Relaxed structures from a DFT study of the coincidence interface of Si-terminated NiSi2(111) with O-terminated α-quartz SiO2(0001)

They can include metastable forms and reference structures, such as a clean host or a free molecule. Learned potentials proposed many of the starting structures, and made any amorphous part.

A slab (Ni24O48Si68), relaxed in r2SCAN with the first 12 atoms held:
140
Lattice="9.52 3.2978 0 -7.616 6.5957 0 0 0 31.4211" pbc="T T F"
Si 2.031 1.627 24.255
Si 6.791 3.276 24.255
Si -1.777 4.925 24.255
Si 2.983 6.574 24.255
O -1.82 3.411 24.894
O 2.94 5.059 24.894
O -5.628 6.708 24.894
O -0.868 8.357 24.894
O 1.72 2.729 25.421
O 6.48 4.378 25.421
O -2.088 6.027 25.421
O 2.672 7.676 25.421
Si -0.424 1.381 5.014
Si 3.376 1.375 4.989
Si -2.327 4.67 5.012
Si 1.472 4.68 5.017
Si 5.294 4.681 5.005
Si -0.416 7.97 5.014
Si 3.383 7.969 5.025
Ni -0.424 3.575 5.725
Ni 3.38 3.578 5.682
Ni 7.197 3.572 5.704
Ni -6.145 6.871 5.708
Ni -2.328 6.875 5.687
Ni 1.482 6.876 5.736
Ni 5.293 6.875 5.725
Si -2.326 2.468 6.424
Si 1.486 2.472 6.416
Si 5.282 2.48 6.384
Si -4.234 5.785 6.405
Si -0.43 5.776 6.418
Si 3.387 5.769 6.418
Si 1.478 9.075 6.437
Si -0.418 3.568 8.021
Si 3.376 3.579 7.983
Si 7.203 3.571 8
Si -6.148 6.871 8.006
Si -2.333 6.879 7.983
Si 1.481 6.868 8.029
Si 5.293 6.878 8.016
Ni 5.282 2.489 8.717
Ni -4.239 5.801 8.747
Ni -2.317 2.455 8.775
Ni 1.494 2.466 8.772
Ni -0.437 5.774 8.764
Ni 3.388 5.766 8.768
Ni 1.476 9.067 8.814
Si -2.355 4.672 9.532
Si -0.403 1.372 9.61
Si 3.389 1.381 9.611
Si 1.472 4.663 9.555
Si 5.287 4.685 9.593
Si -0.439 7.967 9.571
Si 3.41 7.97 9.57
Si 5.303 2.515 10.995
Si -2.267 2.458 11.143
Si -4.258 5.825 11.14
Si -0.504 5.761 11.132
Si 3.356 5.752 11.148
Si 1.493 2.46 11.175
Si 1.537 9.054 11.197
Ni -2.411 4.666 11.749
Ni 1.397 4.656 11.804
Ni -0.444 7.97 11.843
Ni 3.437 7.963 11.839
Ni -0.341 1.363 11.896
Ni 3.432 1.387 11.902
Ni 5.317 4.734 11.874
Si 7.339 3.545 12.584
Si 1.405 6.842 12.585
Si 3.211 3.532 12.709
Si -0.528 3.634 12.775
Si -2.315 6.772 12.841
Si -6.038 6.857 12.841
Si -4.154 3.616 12.946
Ni 5.268 2.526 13.216
Ni 4.083 5.106 13.983
Ni -2.197 4.766 14.093
Si 3.149 7.161 14.079
Si 6.144 4.416 14.328
Si -6.159 5.892 15.188
Si -2.313 2.994 15.433
Si 2.798 4.329 15.459
Si -1.881 6.395 15.523
O -7.419 6.621 15.884
O 1.383 4.776 16.055
O -0.397 6.682 16.123
O -2.767 7.634 16.07
O -1.077 2.323 16.257
O 3.324 3.108 16.321
O -4.966 5.605 16.269
O -3.591 3.226 16.437
Si -0.34 1.089 17.019
Si 4.389 2.187 17.137
Si 0.606 5.81 17.067
Si -4.215 4.494 17.228
O 5.615 3.107 17.623
O 1.729 6.743 17.736
O 0.947 1.689 17.757
O -2.923 5.274 17.825
O 8.164 3.592 17.973
O -0.308 5.022 18.122
O 3.551 1.557 18.338
O 4.267 7.14 18.251
Si 6.781 3.28 18.775
Si -1.729 4.972 18.928
Si 2.864 6.675 18.927
Si 2.042 1.551 18.959
O 2.918 5.154 19.45
O -1.897 3.496 19.501
O -0.748 8.468 19.54
O -5.747 6.697 19.602
O 6.46 4.493 19.776
O 1.831 2.805 19.931
O -1.855 6.138 19.996
O 2.527 7.722 20.077
Si -2.522 2.484 20.628
Si 2.318 4.185 20.645
Si -1.415 7.53 20.707
Si -6.363 5.752 20.777
O 1.045 4.925 21.295
O 5.747 6.5 21.326
O -2.727 8.239 21.3
O 1.924 9.817 21.427
O -1.35 2.109 21.652
O 3.496 3.85 21.676
O -5.152 5.39 21.752
O -0.289 7.184 21.782
Si 4.37 2.704 22.443
Si -0.425 1.064 22.496
Si -4.209 4.283 22.483
Si 0.571 5.984 22.465
O 5.687 3.403 23.041
O -2.887 5.008 23.033
O 1.9 6.676 23.034
O 0.896 1.782 23.054
O 3.451 1.931 23.501
O -0.34 5.211 23.528
O 8.233 3.622 23.613
O 4.448 6.825 23.593

A slab (Ni20O48Si60), relaxed in r2SCAN with the first 12 atoms held:
128
Lattice="9.52 3.2978 0 -7.616 6.5957 0 0 0 31.4211" pbc="T T F"
Si -1.079 3.319 24.255
Si 3.681 4.968 24.255
Si -4.887 6.617 24.255
Si -0.127 8.266 24.255
O 2.772 1.536 24.894
O 7.532 3.185 24.894
O -1.036 4.834 24.894
O 3.724 6.483 24.894
O -0.768 2.217 25.421
O 3.992 3.866 25.421
O -4.576 5.515 25.421
O 0.184 7.164 25.421
Si 1.331 1.135 6.942
Si -4.353 4.425 6.914
Si 3.255 4.425 6.915
Si 7.083 4.443 6.918
Si -2.435 7.725 6.881
Si 1.352 7.739 6.945
Si -0.531 4.441 6.953
Ni 5.18 3.331 7.549
Ni -2.436 3.352 7.627
Ni -4.364 6.631 7.558
Ni -0.536 6.646 7.621
Ni 3.256 6.623 7.61
Ni 1.355 3.328 7.66
Ni 8.953 3.33 7.665
Si 3.294 2.225 8.296
Si -6.257 5.529 8.306
Si 5.176 5.521 8.286
Si -2.455 5.569 8.313
Si -0.556 2.229 8.367
Si 1.355 5.533 8.354
Si -0.575 8.831 8.384
Si -2.424 3.341 9.927
Si 5.184 3.328 9.881
Si -4.36 6.624 9.871
Si -0.536 6.64 9.932
Si 3.257 6.612 9.916
Si 1.349 3.319 9.954
Si 8.926 3.317 9.969
Ni 3.292 2.223 10.609
Ni -6.288 5.514 10.629
Ni 5.192 5.531 10.583
Ni -2.449 5.571 10.619
Ni -0.557 2.205 10.74
Ni 1.365 5.507 10.706
Ni -0.59 8.818 10.777
Si 1.401 1.111 11.383
Si -4.338 4.43 11.4
Si -0.588 4.439 11.479
Si 3.317 4.425 11.453
Si 1.357 7.714 11.517
Si 7.03 4.444 11.564
Si -2.423 7.672 11.947
Si 3.26 2.154 12.965
Si -2.409 5.459 13.038
Si 5.154 5.628 12.971
Si 3.178 8.753 13.03
Si 1.542 5.509 13.112
Si -0.576 2.26 13.173
Si -0.643 8.861 13.208
Ni 1.357 1.096 13.566
Ni -4.395 4.506 13.591
Ni 3.426 4.307 13.665
Ni -0.455 4.48 13.699
Ni 7.032 4.455 13.801
Ni 1.19 7.668 13.764
Si 1.441 3.312 14.408
Si 8.987 3.325 14.426
Si 5.047 3.657 15.077
Si -0.062 6.182 15.247
Si -4.975 4.355 15.631
O 6.214 4.63 15.827
O -1.442 6.713 15.943
O 4.835 2.332 15.975
O 1.662 3.179 16.011
O 9.115 3.422 16.052
O 3.125 7.999 16.29
O 0.845 5.621 16.495
O -4.111 3.658 16.774
Si -2.316 7.672 16.921
Si 1.534 4.312 17.189
Si 6.283 5.645 17.153
Si 2.284 9.1 17.161
O -1.768 2.87 17.514
O -3.598 6.856 17.481
O 2.983 4.725 17.747
O -6.182 6.709 17.943
O -1.42 8.278 18.095
O 1.216 8.338 18.051
O 0.639 3.616 18.309
O 5.526 4.887 18.339
Si -4.734 6.813 18.682
Si -0.822 3.167 18.836
Si 4.021 5.018 18.98
Si -0.085 8.17 19.017
O 2.92 1.615 19.447
O 3.791 6.513 19.511
O -0.764 1.775 19.616
O -4.538 5.538 19.642
O -1.331 4.402 19.738
O -0.028 6.707 19.653
O 7.5 2.781 20.05
O 3.902 3.922 20.12
Si -0.534 5.524 20.65
Si 4.285 7.666 20.564
Si 3.445 2.49 20.719
Si 8.039 4.143 20.748
O 0.801 4.892 21.287
O 2.975 8.232 21.295
O 4.707 1.733 21.35
O 6.781 4.911 21.351
O -4.158 3.766 21.577
O 2.233 2.719 21.737
O -1.581 6.089 21.71
O -0.35 0.473 21.803
Si 5.985 5.822 22.436
Si 1.346 3.881 22.459
Si -2.46 7.224 22.469
Si 2.191 9.04 22.482
O 4.797 4.925 23.041
O -3.791 6.531 23.033
O 0.988 8.129 23.04
O 0.04 3.188 23.07
O -2.519 3.082 23.533
O 2.256 4.679 23.506
O -6.314 6.247 23.597
O -1.569 7.967 23.567

A slab (Ni22O48Si64), relaxed in r2SCAN with the first 12 atoms held:
134
Lattice="9.52 3.2978 0 -7.616 6.5957 0 0 0 31.4211" pbc="T T F"
Si 2.031 1.627 24.255
Si 6.791 3.276 24.255
Si -1.777 4.925 24.255
Si 2.983 6.574 24.255
O -1.82 3.411 24.894
O 2.94 5.059 24.894
O -5.628 6.708 24.894
O -0.868 8.357 24.894
O 1.72 2.729 25.421
O 6.48 4.378 25.421
O -2.088 6.027 25.421
O 2.672 7.676 25.421
Si 0.885 0.405 6.412
Si -1.026 3.694 6.427
Si 2.785 3.712 6.407
Si 6.611 3.713 6.421
Si -2.906 6.989 6.375
Si 0.891 7.004 6.429
Si 4.698 6.986 6.447
Ni 4.701 2.609 7.048
Ni 0.882 2.607 7.104
Ni -4.812 5.893 7.095
Ni -1.01 5.888 7.108
Ni 0.884 9.211 7.145
Ni -2.924 2.598 7.161
Ni 2.785 5.894 7.155
Si 2.802 1.505 7.759
Si -2.909 4.804 7.839
Si 4.691 4.785 7.833
Si -1.03 8.089 7.798
Si 2.794 8.108 7.811
Si -1.012 1.515 7.858
Si 0.883 4.794 7.856
Si 0.883 2.609 9.398
Si 4.715 2.596 9.352
Si -4.801 5.888 9.39
Si -1 5.879 9.411
Si 2.784 5.908 9.444
Si 0.877 9.205 9.435
Si -2.921 2.596 9.452
Ni 2.814 1.508 10.065
Ni -1.032 8.069 10.133
Ni 2.798 8.12 10.146
Ni -1.009 1.53 10.236
Ni -2.898 4.792 10.204
Ni 0.893 4.789 10.246
Ni 4.688 4.779 10.196
Si 4.686 7.01 10.93
Si 0.923 0.41 10.953
Si 6.6 3.644 10.966
Si 2.788 3.674 11.004
Si -2.909 6.992 11.017
Si 0.892 7.033 10.969
Si -1.017 3.725 11.105
Si 2.819 1.49 12.323
Si -1.037 1.472 12.588
Si 4.62 4.722 12.56
Si -2.942 4.803 12.601
Si 0.863 4.856 12.634
Si -1.021 8.051 12.561
Si 2.804 8.169 12.551
Ni 0.912 0.431 13.213
Ni 6.582 3.612 13.224
Ni 4.666 6.999 13.169
Ni 0.914 7.074 13.21
Ni 2.752 3.696 13.347
Ni -2.917 6.947 13.301
Ni -1.035 3.772 13.519
Si 6.465 5.777 13.752
Si 0.834 2.574 13.987
Si 2.795 6.037 14.016
Si 4.904 2.411 14.314
Si -4.812 5.83 14.336
Si -0.948 6.058 14.26
Si 0.983 9.23 14.254
Ni 2.764 1.537 14.468
Si -1.919 3.075 15.594
Si 2.476 4.354 15.561
O -0.592 6.395 15.834
O 1.394 9.505 15.836
O 5.219 2.275 15.915
O -4.822 5.476 15.94
O 1.048 4.456 16.318
O -1.033 2.073 16.435
O -3.074 3.636 16.529
O 3.599 4.132 16.673
Si -0.402 0.713 17.059
Si 0.272 5.712 17.052
Si 4.498 2.898 17.239
Si -4.278 4.532 17.154
O 1.07 1.181 17.528
O 1.389 6.653 17.738
O 4.017 6.941 17.687
O 3.549 1.824 17.967
O -0.811 5.1 18.041
O 5.645 3.548 18.109
O 8.268 3.467 18.292
O -3.488 5.326 18.302
Si 2.114 1.611 18.737
Si 2.739 6.73 18.695
Si 6.883 3.235 19.106
Si -2.077 4.951 19.053
O 1.763 2.987 19.515
O -2.055 3.412 19.517
O 2.894 5.339 19.481
O -0.824 8.295 19.556
O -5.461 6.964 19.731
O 2.677 8.004 19.665
O -1.943 5.996 20.235
O 6.712 4.289 20.284
Si 2.279 4.209 20.505
Si -6.266 5.883 20.648
Si -2.458 2.484 20.804
Si -1.446 7.425 20.798
O 1.015 4.859 21.265
O -7.552 6.596 21.3
O -2.715 8.196 21.378
O 3.436 3.723 21.508
O 5.767 6.454 21.455
O -5.194 5.323 21.691
O -1.199 2.311 21.778
O -0.254 7.15 21.82
Si 4.346 2.715 22.434
Si -0.392 1.069 22.461
Si -4.223 4.308 22.511
Si 0.589 5.916 22.457
O 0.939 1.728 23.046
O 1.938 6.6 22.998
O 5.628 3.443 23.077
O -2.909 5.061 23.054
O 3.446 1.974 23.527
O 8.202 3.585 23.504
O -0.33 5.17 23.533
O 4.453 6.884 23.654

A slab (Ni22O48Si64), relaxed in r2SCAN with the first 12 atoms held:
134
Lattice="9.52 3.2978 0 -7.616 6.5957 0 0 0 31.4211" pbc="T T F"
Si 2.031 1.627 24.255
Si 6.791 3.276 24.255
Si -1.777 4.925 24.255
Si 2.983 6.574 24.255
O -1.82 3.411 24.894
O 2.94 5.059 24.894
O -5.628 6.708 24.894
O -0.868 8.357 24.894
O 1.72 2.729 25.421
O 6.48 4.378 25.421
O -2.088 6.027 25.421
O 2.672 7.676 25.421
Si -2.772 3.828 6.449
Si 2.928 7.115 6.439
Si 1.054 3.808 6.453
Si 4.83 3.807 6.466
Si 8.653 3.793 6.459
Si -4.679 7.108 6.48
Si -0.876 7.097 6.466
Ni -0.855 2.713 7.129
Ni 1.033 6.008 7.129
Ni 4.83 6.028 7.126
Ni 2.949 2.711 7.2
Ni 6.734 2.688 7.162
Ni -6.589 6 7.171
Ni -2.775 6.007 7.185
Si 6.741 4.912 7.767
Si 1.039 1.604 7.872
Si -4.684 4.917 7.895
Si -0.86 4.908 7.862
Si 2.935 4.925 7.869
Si -2.778 8.193 7.921
Si 1.03 8.193 7.88
Si -0.842 2.716 9.427
Si 1.041 6.01 9.442
Si 4.82 6.041 9.429
Si 2.942 2.712 9.495
Si 6.733 2.687 9.457
Si -6.585 5.994 9.474
Si -2.768 6.011 9.482
Ni 6.737 4.917 10.041
Ni 1.046 1.592 10.212
Ni -0.846 4.912 10.207
Ni 2.937 4.94 10.215
Ni 1.022 8.19 10.245
Ni -4.676 4.937 10.27
Ni -2.78 8.186 10.319
Si 8.632 3.823 10.946
Si -2.757 3.796 10.976
Si 1.069 3.786 11.04
Si 4.832 3.841 10.995
Si -0.853 7.08 11.09
Si 2.94 7.117 11.115
Si -4.711 7.114 11.17
Si 6.724 4.925 12.286
Si 0.992 1.567 12.627
Si -0.779 4.827 12.577
Si -4.674 4.9 12.652
Si 2.956 4.936 12.658
Si -2.797 8.193 12.678
Si 1.037 8.182 12.659
Ni -2.704 3.782 13.223
Ni 4.823 3.798 13.239
Ni 8.583 3.797 13.167
Ni 1.065 3.731 13.289
Ni -0.834 7.018 13.422
Ni 2.951 7.14 13.405
Ni -4.751 7.156 13.552
Si -2.64 5.805 14.047
Si 6.735 2.779 14.077
Si 1.125 5.867 14.202
Si -0.767 2.649 14.314
Si 2.947 2.886 14.316
Si -6.787 6.071 14.307
Ni 6.688 4.954 14.412
Si 4.873 6.273 14.473
Si -1.244 7.647 15.543
Si -4.023 6.709 15.581
O 1.102 5.515 15.796
O -0.691 2.28 15.929
O 3.265 3.248 15.935
O -7.265 6.419 15.852
O 5.058 6.73 16.04
O -2.833 7.841 16.245
Si -0.25 0.989 16.846
O -4.684 5.915 16.812
O -0.381 7.342 16.847
Si 4.199 2.641 17.113
Si 0.688 6.155 17.226
Si -4.184 4.412 17.302
O 5.467 3.471 17.592
O -2.626 4.635 17.647
O 8.034 3.671 17.672
O 0.878 1.572 17.809
O 1.982 6.817 17.868
O -0.084 5.091 18.144
O 3.399 1.95 18.282
O 4.513 7.1 18.516
Si 6.749 3.515 18.665
Si -1.556 4.971 18.851
Si 1.967 1.623 19.002
Si 3.051 6.674 19.088
O -0.834 8.741 19.496
O 6.613 4.795 19.61
O 3.007 5.14 19.562
O -1.913 6.371 19.56
O -5.589 6.772 19.674
O -1.569 3.732 19.841
O 1.688 2.852 19.981
O 2.667 7.758 20.19
Si -1.447 7.612 20.53
Si -2.441 2.647 20.683
Si 2.305 4.178 20.703
Si -6.29 5.844 20.83
O -3.777 3.319 21.275
O 1.062 4.954 21.335
O -2.75 8.205 21.259
O 0.039 0.027 21.362
O -0.311 7.141 21.558
O 3.472 3.783 21.715
O -1.452 2.1 21.803
O -5.143 5.516 21.884
Si 4.379 2.645 22.444
Si 0.546 6.051 22.433
Si -0.437 1.065 22.529
Si -4.22 4.328 22.499
O 5.7 3.356 23.02
O -2.887 5.014 23.048
O 0.887 1.792 23.07
O 1.853 6.745 23.058
O 3.467 1.876 23.51
O -0.375 5.3 23.501
O 8.261 3.548 23.625
O 4.434 6.801 23.554

A slab (Ni20O48Si60), relaxed in r2SCAN with the first 12 atoms held:
128
Lattice="9.52 3.2978 0 -7.616 6.5957 0 0 0 31.4211" pbc="T T F"
Si 2.031 1.627 24.255
Si 6.791 3.276 24.255
Si -1.777 4.925 24.255
Si 2.983 6.574 24.255
O -1.82 3.411 24.894
O 2.94 5.059 24.894
O -5.628 6.708 24.894
O -0.868 8.357 24.894
O 1.72 2.729 25.421
O 6.48 4.378 25.421
O -2.088 6.027 25.421
O 2.672 7.676 25.421
Si -1.052 3.305 6.952
Si 2.762 3.293 7.004
Si 6.557 3.277 6.982
Si -6.758 6.58 7.007
Si -2.973 6.598 7.037
Si 0.853 6.608 7.006
Si 4.645 6.603 6.986
Ni 0.85 2.19 7.648
Ni 6.558 5.496 7.597
Ni 4.65 2.188 7.731
Ni -4.861 5.489 7.726
Ni -1.059 5.517 7.668
Ni 2.755 5.502 7.688
Ni 0.855 8.797 7.702
Si -1.066 1.12 8.384
Si 2.73 1.1 8.434
Si -2.939 4.372 8.383
Si 0.835 4.387 8.36
Si 4.676 4.404 8.386
Si -1.045 7.706 8.436
Si 2.753 7.695 8.434
Si 6.558 5.474 9.921
Si 0.841 2.181 9.969
Si 4.648 2.184 10.03
Si -4.86 5.471 10.019
Si -1.044 5.516 9.97
Si 2.752 5.492 9.983
Si 0.867 8.799 10.001
Ni 0.827 4.379 10.642
Ni -1.073 1.112 10.702
Ni -2.916 4.346 10.712
Ni 4.667 4.385 10.711
Ni 2.733 1.06 10.809
Ni -1.027 7.729 10.807
Ni 2.762 7.682 10.805
Si 2.727 3.318 11.5
Si -2.943 6.548 11.462
Si -6.827 6.592 11.629
Si 0.862 6.558 11.593
Si 4.683 6.579 11.551
Si 6.565 3.34 11.658
Si -1.027 3.312 11.925
Si -1.081 1.142 13.042
Si 0.85 4.449 12.974
Si 4.635 4.45 13.078
Si -2.913 4.457 13.075
Si 2.636 1.159 13.237
Si -1.055 7.711 13.183
Si 2.753 7.693 13.203
Ni -3.01 6.643 13.642
Ni 2.723 3.362 13.71
Ni 4.727 6.636 13.74
Ni 0.869 6.657 13.835
Ni -6.856 6.638 13.859
Ni 6.555 3.413 13.972
Si 4.598 2.227 14.433
Si -4.915 5.554 14.462
Si 0.428 8.606 15.116
Si 6.706 4.973 15.484
Si 2.303 4.287 15.567
O 1.22 5.483 15.834
O 1.667 9.587 15.803
O 5.663 6.17 15.906
O 4.537 1.957 16.034
O -4.909 5.245 16.078
O -1.459 1.957 16.343
O -0.104 7.655 16.376
O 3.193 4.084 16.898
Si -0.454 0.831 17.019
Si -4.19 4.111 17.005
Si 0.576 6.365 17.107
Si 4.218 2.861 17.337
O 0.912 1.517 17.529
O -2.867 4.77 17.595
O 5.605 3.522 17.82
O -0.402 5.386 17.905
O 1.807 6.879 17.96
O 4.384 6.807 18.133
O 8.235 3.432 18.193
O 3.456 1.888 18.342
Si -1.742 4.98 18.757
Si 1.934 1.606 18.852
Si 6.795 3.364 18.957
Si 3.017 6.603 19.004
O -1.621 3.585 19.543
O -5.708 6.761 19.533
O 2.945 5.101 19.553
O -0.931 8.513 19.6
O -2.089 6.186 19.747
O 1.569 2.85 19.798
O 6.626 4.613 19.924
O 2.859 7.703 20.141
Si 2.248 4.09 20.643
Si -2.373 2.661 20.68
Si -1.542 7.425 20.659
Si -6.271 5.846 20.769
O -3.678 3.415 21.246
O -7.579 6.579 21.339
O 1.035 4.836 21.359
O -2.797 8.063 21.402
O 3.428 3.63 21.612
O -0.346 7.001 21.624
O -1.284 2.245 21.77
O -5.088 5.602 21.814
Si -0.406 1.075 22.486
Si 4.366 2.613 22.475
Si -4.206 4.395 22.467
Si 0.56 5.942 22.466
O 0.943 1.753 23.027
O 5.679 3.366 23.02
O 1.855 6.686 23.048
O -2.88 5.07 23.055
O 4.407 6.859 23.487
O 3.49 1.915 23.605
O 8.227 3.599 23.56
O -0.333 5.206 23.562

A slab (Ni22O48Si64), relaxed in r2SCAN with the first 12 atoms held:
134
Lattice="9.52 3.2978 0 -7.616 6.5957 0 0 0 31.4211" pbc="T T F"
Si 2.031 1.627 24.255
Si 6.791 3.276 24.255
Si -1.777 4.925 24.255
Si 2.983 6.574 24.255
O -1.82 3.411 24.894
O 2.94 5.059 24.894
O -5.628 6.708 24.894
O -0.868 8.357 24.894
O 1.72 2.729 25.421
O 6.48 4.378 25.421
O -2.088 6.027 25.421
O 2.672 7.676 25.421
Si 1.018 0.683 6.392
Si -0.895 3.97 6.383
Si 2.904 3.989 6.388
Si 6.739 3.989 6.368
Si -2.802 7.27 6.355
Si 1.023 7.277 6.392
Si 4.822 7.272 6.397
Ni 4.813 2.889 7.028
Ni -2.79 2.879 7.101
Ni 1.009 2.879 7.089
Ni -4.697 6.175 7.081
Ni -0.894 6.175 7.056
Ni 2.915 6.177 7.114
Ni 1.028 9.479 7.089
Si -0.899 8.383 7.72
Si -0.89 1.78 7.811
Si 2.922 1.78 7.769
Si -2.793 5.08 7.799
Si 1.002 5.077 7.79
Si 4.829 5.074 7.791
Si 2.927 8.376 7.812
Si 4.815 2.884 9.324
Si -2.78 2.884 9.4
Si 1.003 2.871 9.387
Si -4.692 6.162 9.382
Si -0.897 6.164 9.351
Si 2.933 6.175 9.402
Si 1.045 9.479 9.384
Ni -0.899 8.387 10.02
Ni 2.919 1.771 10.113
Ni 1.001 5.076 10.141
Ni 4.842 5.068 10.148
Ni -0.88 1.771 10.176
Ni -2.788 5.081 10.155
Ni 2.954 8.362 10.187
Si 2.929 3.969 10.848
Si -2.801 7.271 10.945
Si 1.018 7.29 10.903
Si 1.029 0.664 10.982
Si -0.913 3.968 11.012
Si 6.733 4.009 11.027
Si 4.852 7.256 10.996
Si -0.88 8.396 12.224
Si 2.906 1.755 12.505
Si 0.99 5.071 12.483
Si -0.883 1.753 12.57
Si -2.841 5.05 12.573
Si 4.852 5.094 12.566
Si 2.906 8.418 12.634
Ni 2.916 3.944 13.083
Ni -2.831 7.288 13.211
Ni 1.006 7.277 13.16
Ni 1.039 0.682 13.254
Ni -0.926 3.963 13.32
Ni 4.759 7.258 13.251
Ni 6.755 4.097 13.361
Si -0.904 6.168 13.85
Si 1.011 2.845 13.962
Si 2.87 6.155 14.002
Si 4.802 2.941 14.092
Si -4.702 6.127 14.202
Ni -0.872 8.444 14.359
Si 1.117 9.524 14.381
Si -2.266 2.66 14.823
Si 2.507 4.147 15.344
O -3.623 3.362 15.481
O 3.937 3.24 15.79
O -4.657 5.682 15.806
O 9.221 3.217 15.938
O -1.427 2.241 16.174
Si -1.088 7.608 16.228
O -0.336 6.222 16.49
Si -4.103 4.398 16.691
O 1.663 4.426 16.693
Si -0.866 0.986 17.047
O -2.491 7.682 17.01
Si 4.168 2.366 17.266
Si 0.718 5.493 17.491
O 2.72 1.826 17.566
O -2.826 4.845 17.569
O 4.276 6.997 17.618
O 7.447 3.549 17.823
O 1.668 6.675 17.99
O 0.235 1.507 18.088
O 4.891 3.35 18.285
O -0.263 4.743 18.492
Si 1.665 1.765 18.816
Si 3.104 6.772 18.768
Si -1.85 4.729 18.887
Si 6.376 3.245 19.007
O -1.007 8.313 19.449
O -2.095 3.275 19.493
O 1.813 3.162 19.57
O 3.218 5.392 19.591
O 3 8.05 19.7
O -5.539 7.137 19.75
O -2.121 5.974 19.867
O 6.422 4.296 20.186
Si 2.459 4.29 20.563
Si -1.551 7.302 20.638
Si -6.182 5.978 20.703
Si -2.576 2.415 20.787
O 1.198 4.906 21.329
O -7.549 6.543 21.329
O 5.716 6.512 21.419
O -2.758 8.037 21.379
O 3.565 3.679 21.529
O -0.309 6.983 21.581
O -1.318 2.159 21.738
O -5.088 5.506 21.759
Si 4.394 2.608 22.433
Si 0.598 5.939 22.447
Si -0.403 1.025 22.48
Si -4.216 4.359 22.511
O 0.922 1.735 23.034
O 5.69 3.352 23.022
O -2.874 5.055 23.035
O 1.869 6.716 23.048
O 3.458 1.939 23.535
O -0.335 5.193 23.51
O 8.236 3.555 23.561
O 4.428 6.907 23.607

A slab (Ni22O48Si64), relaxed in r2SCAN with the first 12 atoms held:
134
Lattice="9.52 3.2978 0 -7.616 6.5957 0 0 0 31.4211" pbc="T T F"
Si -1.079 3.319 24.255
Si 3.681 4.968 24.255
Si -4.887 6.617 24.255
Si -0.127 8.266 24.255
O 2.772 1.536 24.894
O 7.532 3.185 24.894
O -1.036 4.834 24.894
O 3.724 6.483 24.894
O -0.768 2.217 25.421
O 3.992 3.866 25.421
O -4.576 5.515 25.421
O 0.184 7.164 25.421
Si -3.232 3.792 6.376
Si 0.586 3.787 6.363
Si 4.388 3.8 6.372
Si 8.2 3.795 6.368
Si -5.128 7.106 6.368
Si -1.317 7.091 6.363
Si 2.498 7.098 6.365
Ni 0.595 5.987 7.047
Ni -1.324 2.686 7.057
Ni 2.485 2.704 7.073
Ni 6.295 2.692 7.06
Ni -3.227 5.997 7.056
Ni 4.389 5.996 7.087
Ni 2.493 9.307 7.057
Si -1.317 4.89 7.744
Si 0.594 8.189 7.742
Si 0.586 1.608 7.795
Si 4.385 1.601 7.776
Si -5.133 4.902 7.782
Si 2.49 4.894 7.807
Si 6.291 4.888 7.787
Si -3.235 5.992 9.346
Si 0.604 5.969 9.343
Si -1.328 2.687 9.355
Si 2.489 2.714 9.374
Si 6.287 2.698 9.353
Si 4.389 5.982 9.383
Si 2.5 9.318 9.355
Ni 4.38 1.596 10.119
Ni -5.135 4.903 10.136
Ni -1.326 4.884 10.065
Ni 6.286 4.877 10.144
Ni 0.609 8.182 10.06
Ni 0.58 1.633 10.169
Ni 2.499 4.885 10.181
Si -3.213 3.778 10.893
Si 8.199 3.794 10.944
Si -1.327 7.078 10.88
Si 4.389 3.794 11.047
Si 0.585 3.851 11.005
Si -5.136 7.115 10.962
Si 2.512 7.06 11.007
Si 0.582 8.151 12.283
Si -1.345 4.89 12.408
Si 4.39 1.608 12.468
Si -5.082 4.908 12.477
Si 0.62 1.721 12.555
Si 6.305 4.833 12.56
Si 2.504 4.885 12.663
Ni -3.216 3.783 13.145
Ni -1.371 7.033 13.138
Ni 4.441 3.735 13.345
Ni 8.306 3.821 13.253
Ni 0.501 3.908 13.305
Ni -5.124 7.185 13.26
Ni 2.66 7.077 13.352
Si -6.94 6.017 13.794
Si -1.326 2.729 13.933
Si -3.261 5.968 13.863
Si 2.45 2.821 14.227
Si 4.591 5.922 14.244
Ni 0.425 8.147 14.439
Si 5.768 2.248 14.558
Si -0.24 5.866 14.905
Si 1.999 6.989 15.483
Si 8.102 3.453 15.567
O 5.093 6.037 15.816
O 2.274 3.076 15.853
O 1.3 5.518 16.033
O -2.461 8.285 15.975
O -1.251 5.931 16.209
O 6.891 4.21 16.305
O -0.118 0.256 16.532
O 2.858 7.677 16.646
Si 1.628 4.091 16.949
Si 6.1 5.464 16.982
Si -1.818 7.227 17.059
O -2.34 3.237 17.539
O 0.265 3.49 17.52
Si 2.62 9.084 17.455
O -5.488 6.474 17.678
O -0.582 7.996 17.749
O 2.632 4.631 18.049
O -2.928 6.742 18.091
O 5.224 4.847 18.156
Si -1.028 3.332 18.538
O 1.773 8.664 18.736
Si -4.374 6.707 18.836
Si 3.883 4.966 19.054
Si 0.242 8.272 19.137
O -0.929 1.97 19.398
O 2.929 1.54 19.496
O -1.075 4.647 19.462
O 3.777 6.464 19.606
O -4.454 5.467 19.837
O 7.291 2.985 19.854
O 0.186 6.917 19.964
O 3.946 3.858 20.19
Si 8.004 4.269 20.579
Si -0.408 5.572 20.651
Si 4.272 7.609 20.672
Si 3.478 2.419 20.767
O 0.863 4.801 21.256
O -2.87 8.221 21.342
O 6.828 4.996 21.357
O 2.963 8.182 21.369
O -0.312 0.476 21.513
O -4.2 3.732 21.711
O -1.554 5.97 21.699
O 2.276 2.646 21.799
Si 2.179 9.137 22.423
Si 1.371 3.824 22.473
Si 5.989 5.785 22.496
Si -2.426 7.12 22.471
O 0.962 8.266 23.013
O 0.035 3.167 23.064
O 4.822 4.843 23.068
O -3.768 6.468 23.053
O 2.258 4.668 23.504
O -6.328 6.391 23.526
O -2.532 3.051 23.599
O -1.543 7.887 23.556
